Relaxed structures from a DFT study of MoO(CH2CHCH2) adsorbed on Mo(111)

They can include metastable forms and reference structures, such as a clean host or a free molecule. Learned potentials proposed many of the starting structures, and made any amorphous part.

A slab (C3H5Mo85O), relaxed in rev-vdW-DF2 with the first 42 atoms held:
94
Lattice="11.7814 0 0 -5.8907 10.203 0 0 0 27.5" pbc="T T F"
Mo 9.257 0.486 6
Mo 1.683 1.943 6
Mo 5.891 3.401 6
Mo -1.683 4.859 6
Mo 2.525 6.316 6
Mo 6.732 7.774 6
Mo -0.841 9.231 6
Mo 6.732 0.972 6.909
Mo -0.841 2.429 6.909
Mo 3.366 3.887 6.909
Mo 7.574 5.344 6.909
Mo 0 6.802 6.909
Mo 4.208 8.26 6.909
Mo -3.366 9.717 6.909
Mo 0 0 7.818
Mo 4.208 1.458 7.818
Mo 8.415 2.915 7.818
Mo 0.842 4.373 7.818
Mo 5.049 5.83 7.818
Mo -2.525 7.288 7.818
Mo 1.683 8.745 7.818
Mo 9.257 0.486 8.727
Mo 1.683 1.943 8.727
Mo 5.891 3.401 8.727
Mo -1.683 4.859 8.727
Mo 2.525 6.316 8.727
Mo 6.732 7.774 8.727
Mo -0.841 9.231 8.727
Mo 6.732 0.972 9.636
Mo -0.841 2.429 9.636
Mo 3.366 3.887 9.636
Mo 7.574 5.344 9.636
Mo 0 6.802 9.636
Mo 4.208 8.26 9.636
Mo -3.366 9.717 9.636
Mo 0 0 10.545
Mo 4.208 1.458 10.545
Mo 8.415 2.915 10.545
Mo 0.842 4.373 10.545
Mo 5.049 5.83 10.545
Mo -2.525 7.288 10.545
Mo 1.683 8.745 10.545
Mo 9.26 0.481 11.476
Mo 1.683 1.939 11.469
Mo 5.889 3.403 11.464
Mo -1.679 4.852 11.466
Mo 2.52 6.322 11.477
Mo 6.721 7.78 11.458
Mo -0.838 9.237 11.46
Mo 6.735 0.966 12.391
Mo -0.837 2.423 12.398
Mo 3.364 3.887 12.39
Mo 7.577 5.337 12.391
Mo 0.006 6.796 12.396
Mo 4.199 8.248 12.374
Mo -3.362 9.716 12.39
Mo 4.2 1.451 13.288
Mo 8.408 2.922 13.293
Mo 0.838 4.374 13.299
Mo 5.039 5.84 13.286
Mo -2.515 7.284 13.257
Mo 1.682 8.748 13.307
Mo 5.884 10.173 13.312
Mo 6.762 7.754 14.183
Mo 9.278 0.497 14.261
Mo 1.671 1.945 14.266
Mo 5.874 3.42 14.254
Mo -1.688 4.887 14.264
Mo 2.553 6.305 14.278
Mo -0.851 9.197 14.251
Mo 6.725 0.981 15.007
Mo -0.848 2.449 15.026
Mo 3.351 3.869 15.025
Mo 7.585 5.343 15.037
Mo 0.004 6.797 15.025
Mo -3.344 9.709 15.035
Mo 4.157 8.276 15.128
Mo 4.203 1.456 15.744
Mo 8.388 2.91 15.744
Mo 0.824 4.37 15.748
Mo 0.069 0.011 15.815
Mo 1.599 8.772 15.765
Mo 5.079 5.743 15.858
Mo -2.556 7.278 15.928
Mo 6.661 7.76 16.81
H 3.652 8.592 17.05
C 4.744 8.882 17.425
O -3.419 7.325 17.641
H 4.051 6.288 17.654
H 4.657 9.935 17.771
C 5.086 6.543 18.052
C 5.214 7.931 18.426
H 5.431 5.79 18.77
H 5.554 8.254 19.413

A slab (C3H5Mo85O), relaxed in rev-vdW-DF2 with the first 42 atoms held:
94
Lattice="11.7814 0 0 -5.8907 10.203 0 0 0 27.5" pbc="T T F"
Mo 9.257 0.486 6
Mo 1.683 1.943 6
Mo 5.891 3.401 6
Mo -1.683 4.859 6
Mo 2.525 6.316 6
Mo 6.732 7.774 6
Mo -0.841 9.231 6
Mo 6.732 0.972 6.909
Mo -0.841 2.429 6.909
Mo 3.366 3.887 6.909
Mo 7.574 5.344 6.909
Mo 0 6.802 6.909
Mo 4.208 8.26 6.909
Mo -3.366 9.717 6.909
Mo 0 0 7.818
Mo 4.208 1.458 7.818
Mo 8.415 2.915 7.818
Mo 0.842 4.373 7.818
Mo 5.049 5.83 7.818
Mo -2.525 7.288 7.818
Mo 1.683 8.745 7.818
Mo 9.257 0.486 8.727
Mo 1.683 1.943 8.727
Mo 5.891 3.401 8.727
Mo -1.683 4.859 8.727
Mo 2.525 6.316 8.727
Mo 6.732 7.774 8.727
Mo -0.841 9.231 8.727
Mo 6.732 0.972 9.636
Mo -0.841 2.429 9.636
Mo 3.366 3.887 9.636
Mo 7.574 5.344 9.636
Mo 0 6.802 9.636
Mo 4.208 8.26 9.636
Mo -3.366 9.717 9.636
Mo 0 0 10.545
Mo 4.208 1.458 10.545
Mo 8.415 2.915 10.545
Mo 0.842 4.373 10.545
Mo 5.049 5.83 10.545
Mo -2.525 7.288 10.545
Mo 1.683 8.745 10.545
Mo 9.258 0.484 11.465
Mo 1.678 1.944 11.466
Mo 5.892 3.403 11.468
Mo -1.69 4.865 11.472
Mo 2.518 6.316 11.456
Mo 6.733 7.772 11.465
Mo -0.841 9.226 11.471
Mo 6.735 0.971 12.394
Mo -0.846 2.43 12.39
Mo 3.365 3.883 12.385
Mo 7.578 5.341 12.398
Mo -0.021 6.787 12.395
Mo 4.21 8.262 12.388
Mo -3.369 9.708 12.391
Mo 4.198 1.46 13.279
Mo 8.416 2.923 13.292
Mo 0.826 4.378 13.29
Mo 5.049 5.831 13.285
Mo -2.521 7.283 13.313
Mo 1.669 8.733 13.301
Mo 5.881 10.186 13.293
Mo 2.52 6.324 14.146
Mo 1.657 1.947 14.249
Mo -0.835 9.23 14.248
Mo 9.258 0.51 14.261
Mo 5.89 3.418 14.261
Mo -1.649 4.859 14.31
Mo 6.73 7.747 14.263
Mo 6.723 0.992 15.009
Mo -0.851 2.407 15.031
Mo 3.369 3.871 15.014
Mo 7.566 5.343 15.037
Mo -3.375 9.722 15.009
Mo 4.203 8.25 15.06
Mo -0.044 6.811 15.154
Mo 4.185 1.455 15.73
Mo 8.402 2.92 15.74
Mo -2.6 7.316 15.779
Mo 1.711 8.784 15.807
Mo 5.883 10.18 15.754
Mo 0.869 4.253 15.866
Mo 5.007 5.812 15.88
Mo 2.466 6.239 16.73
O 0.804 7.388 16.979
H 1.961 3.455 17.843
H 4.577 4.344 17.857
C 1.707 4.505 18.115
C 4.13 5.335 18.084
C 2.78 5.321 18.644
H 4.819 5.985 18.642
H 0.759 4.592 18.663
H 2.554 6.002 19.471

A slab (C3H5Mo85O), relaxed in rev-vdW-DF2 with the first 42 atoms held:
94
Lattice="11.7814 0 0 -5.8907 10.203 0 0 0 27.5" pbc="T T F"
Mo 9.257 0.486 6
Mo 1.683 1.943 6
Mo 5.891 3.401 6
Mo -1.683 4.859 6
Mo 2.525 6.316 6
Mo 6.732 7.774 6
Mo -0.841 9.231 6
Mo 6.732 0.972 6.909
Mo -0.841 2.429 6.909
Mo 3.366 3.887 6.909
Mo 7.574 5.344 6.909
Mo 0 6.802 6.909
Mo 4.208 8.26 6.909
Mo -3.366 9.717 6.909
Mo 0 0 7.818
Mo 4.208 1.458 7.818
Mo 8.415 2.915 7.818
Mo 0.842 4.373 7.818
Mo 5.049 5.83 7.818
Mo -2.525 7.288 7.818
Mo 1.683 8.745 7.818
Mo 9.257 0.486 8.727
Mo 1.683 1.943 8.727
Mo 5.891 3.401 8.727
Mo -1.683 4.859 8.727
Mo 2.525 6.316 8.727
Mo 6.732 7.774 8.727
Mo -0.841 9.231 8.727
Mo 6.732 0.972 9.636
Mo -0.841 2.429 9.636
Mo 3.366 3.887 9.636
Mo 7.574 5.344 9.636
Mo 0 6.802 9.636
Mo 4.208 8.26 9.636
Mo -3.366 9.717 9.636
Mo 0 0 10.545
Mo 4.208 1.458 10.545
Mo 8.415 2.915 10.545
Mo 0.842 4.373 10.545
Mo 5.049 5.83 10.545
Mo -2.525 7.288 10.545
Mo 1.683 8.745 10.545
Mo 9.259 0.485 11.478
Mo 1.682 1.936 11.464
Mo 5.889 3.401 11.467
Mo -1.687 4.858 11.47
Mo 2.524 6.318 11.474
Mo 6.724 7.773 11.457
Mo -0.841 9.229 11.459
Mo 6.735 0.976 12.383
Mo -0.839 2.426 12.39
Mo 3.363 3.879 12.382
Mo 7.562 5.329 12.395
Mo 0.001 6.798 12.389
Mo 4.203 8.247 12.37
Mo -3.364 9.713 12.376
Mo 4.199 1.443 13.29
Mo 8.4 2.935 13.307
Mo 0.841 4.367 13.29
Mo 5.041 5.828 13.297
Mo -2.532 7.272 13.299
Mo 1.692 8.749 13.295
Mo 5.885 10.182 13.311
Mo -1.693 4.858 14.249
Mo 6.724 7.762 14.171
Mo -0.82 9.24 14.232
Mo 9.285 0.498 14.25
Mo 1.675 1.946 14.259
Mo 5.878 3.444 14.283
Mo 2.554 6.306 14.268
Mo 6.736 0.98 15.006
Mo -0.838 2.449 15.027
Mo 3.333 3.843 15.024
Mo 0.019 6.8 15
Mo 4.168 8.287 15.124
Mo -3.359 9.7 15.059
Mo 7.582 5.326 15.155
Mo 0.822 4.363 15.748
Mo 0.079 0.026 15.831
Mo 4.212 1.432 15.754
Mo 8.411 2.862 15.767
Mo -2.483 7.344 15.812
Mo 1.588 8.772 15.758
Mo 4.95 5.688 15.869
Mo 6.572 7.682 16.752
O 8.021 6.311 16.984
H 3.631 8.66 17.027
C 4.735 8.92 17.386
H 3.916 6.356 17.653
H 4.675 9.973 17.75
C 4.967 6.555 18.032
C 5.183 7.945 18.378
H 5.281 5.801 18.765
H 5.558 8.261 19.355

A slab (C3H5Mo85O), relaxed in rev-vdW-DF2 with the first 42 atoms held:
94
Lattice="11.7814 0 0 -5.8907 10.203 0 0 0 27.5" pbc="T T F"
Mo 9.257 0.486 6
Mo 1.683 1.943 6
Mo 5.891 3.401 6
Mo -1.683 4.859 6
Mo 2.525 6.316 6
Mo 6.732 7.774 6
Mo -0.841 9.231 6
Mo 6.732 0.972 6.909
Mo -0.841 2.429 6.909
Mo 3.366 3.887 6.909
Mo 7.574 5.344 6.909
Mo 0 6.802 6.909
Mo 4.208 8.26 6.909
Mo -3.366 9.717 6.909
Mo 0 0 7.818
Mo 4.208 1.458 7.818
Mo 8.415 2.915 7.818
Mo 0.842 4.373 7.818
Mo 5.049 5.83 7.818
Mo -2.525 7.288 7.818
Mo 1.683 8.745 7.818
Mo 9.257 0.486 8.727
Mo 1.683 1.943 8.727
Mo 5.891 3.401 8.727
Mo -1.683 4.859 8.727
Mo 2.525 6.316 8.727
Mo 6.732 7.774 8.727
Mo -0.841 9.231 8.727
Mo 6.732 0.972 9.636
Mo -0.841 2.429 9.636
Mo 3.366 3.887 9.636
Mo 7.574 5.344 9.636
Mo 0 6.802 9.636
Mo 4.208 8.26 9.636
Mo -3.366 9.717 9.636
Mo 0 0 10.545
Mo 4.208 1.458 10.545
Mo 8.415 2.915 10.545
Mo 0.842 4.373 10.545
Mo 5.049 5.83 10.545
Mo -2.525 7.288 10.545
Mo 1.683 8.745 10.545
Mo 9.261 0.483 11.463
Mo 1.682 1.942 11.472
Mo 5.88 3.403 11.464
Mo -1.681 4.863 11.456
Mo 2.524 6.312 11.466
Mo 6.735 7.775 11.469
Mo -0.839 9.234 11.47
Mo 6.725 0.965 12.396
Mo -0.838 2.417 12.393
Mo 3.363 3.883 12.401
Mo 7.563 5.339 12.39
Mo -0.003 6.796 12.392
Mo 4.21 8.256 12.4
Mo -3.368 9.715 12.403
Mo 11.776 0.001 13.296
Mo 4.198 1.46 13.304
Mo 8.402 2.903 13.255
Mo 0.833 4.37 13.288
Mo 5.053 5.83 13.296
Mo -2.528 7.281 13.285
Mo 1.681 8.744 13.286
Mo -1.719 4.814 14.151
Mo 9.223 0.517 14.258
Mo 1.676 1.963 14.277
Mo 5.911 3.378 14.258
Mo 2.531 6.291 14.254
Mo 6.759 7.783 14.27
Mo -0.874 9.222 14.259
Mo 6.713 0.958 15.018
Mo -0.864 2.41 15.037
Mo 3.374 3.889 15.033
Mo 7.554 5.327 15.035
Mo 0.01 6.807 15.02
Mo 4.204 8.258 15.008
Mo -3.372 9.727 15.036
Mo 4.196 1.463 15.749
Mo 5.054 5.848 15.748
Mo 1.682 8.734 15.733
Mo 5.881 10.201 15.746
Mo 0.786 4.424 15.88
Mo -2.484 7.234 15.876
Mo 8.416 2.931 15.972
Mo -1.703 4.84 16.772
O 8.904 3.508 17.691
H 0.983 5.807 17.801
H -1.132 7.636 17.799
C 0.199 5.084 18.128
C -1.734 6.758 18.132
H 0.611 4.236 18.691
C -1.016 5.634 18.687
H -2.63 7.046 18.697
H -1.475 5.102 19.525

A slab (C3H5Mo85O), relaxed in rev-vdW-DF2 with the first 42 atoms held:
94
Lattice="11.7814 0 0 -5.8907 10.203 0 0 0 27.5" pbc="T T F"
Mo 9.257 0.486 6
Mo 1.683 1.943 6
Mo 5.891 3.401 6
Mo -1.683 4.859 6
Mo 2.525 6.316 6
Mo 6.732 7.774 6
Mo -0.841 9.231 6
Mo 6.732 0.972 6.909
Mo -0.841 2.429 6.909
Mo 3.366 3.887 6.909
Mo 7.574 5.344 6.909
Mo 0 6.802 6.909
Mo 4.208 8.26 6.909
Mo -3.366 9.717 6.909
Mo 0 0 7.818
Mo 4.208 1.458 7.818
Mo 8.415 2.915 7.818
Mo 0.842 4.373 7.818
Mo 5.049 5.83 7.818
Mo -2.525 7.288 7.818
Mo 1.683 8.745 7.818
Mo 9.257 0.486 8.727
Mo 1.683 1.943 8.727
Mo 5.891 3.401 8.727
Mo -1.683 4.859 8.727
Mo 2.525 6.316 8.727
Mo 6.732 7.774 8.727
Mo -0.841 9.231 8.727
Mo 6.732 0.972 9.636
Mo -0.841 2.429 9.636
Mo 3.366 3.887 9.636
Mo 7.574 5.344 9.636
Mo 0 6.802 9.636
Mo 4.208 8.26 9.636
Mo -3.366 9.717 9.636
Mo 0 0 10.545
Mo 4.208 1.458 10.545
Mo 8.415 2.915 10.545
Mo 0.842 4.373 10.545
Mo 5.049 5.83 10.545
Mo -2.525 7.288 10.545
Mo 1.683 8.745 10.545
Mo 6.729 7.764 11.449
Mo 9.256 0.491 11.474
Mo 1.685 1.938 11.465
Mo 5.889 3.406 11.477
Mo -1.691 4.859 11.474
Mo 2.528 6.316 11.459
Mo -0.843 9.232 11.463
Mo 4.215 8.264 12.339
Mo 6.732 0.977 12.396
Mo -0.842 2.427 12.387
Mo 3.371 3.875 12.383
Mo 7.561 5.337 12.416
Mo -0.003 6.804 12.379
Mo -3.365 9.714 12.387
Mo 4.204 1.449 13.296
Mo 8.391 2.93 13.315
Mo 0.834 4.367 13.289
Mo 5.055 5.839 13.325
Mo -2.535 7.276 13.306
Mo 1.699 8.754 13.288
Mo 5.88 10.186 13.291
Mo -1.695 4.856 14.249
Mo 2.509 6.305 14.167
Mo 6.721 7.783 14.204
Mo -0.817 9.246 14.247
Mo 9.272 0.497 14.261
Mo 1.669 1.935 14.266
Mo 5.872 3.446 14.316
Mo 6.738 0.952 15.029
Mo -0.842 2.443 15.02
Mo 3.328 3.871 15.019
Mo 0.037 6.816 15.004
Mo 4.146 8.252 15.055
Mo -3.355 9.723 15.065
Mo 7.59 5.312 15.179
Mo 0.831 4.362 15.743
Mo 4.212 1.442 15.758
Mo 8.403 2.861 15.776
Mo -2.421 7.356 15.79
Mo 1.67 8.725 15.802
Mo 0.031 0.025 15.851
Mo 4.869 5.847 15.863
Mo 6.61 7.692 16.75
O 8.009 6.359 16.99
C 3.58 7.57 17.162
H 3.351 6.46 17.266
H 4.656 10.04 17.549
H 2.599 7.961 17.613
C 5.38 9.234 17.892
C 4.775 7.91 18
H 5.938 9.597 18.768
H 4.883 7.386 18.963
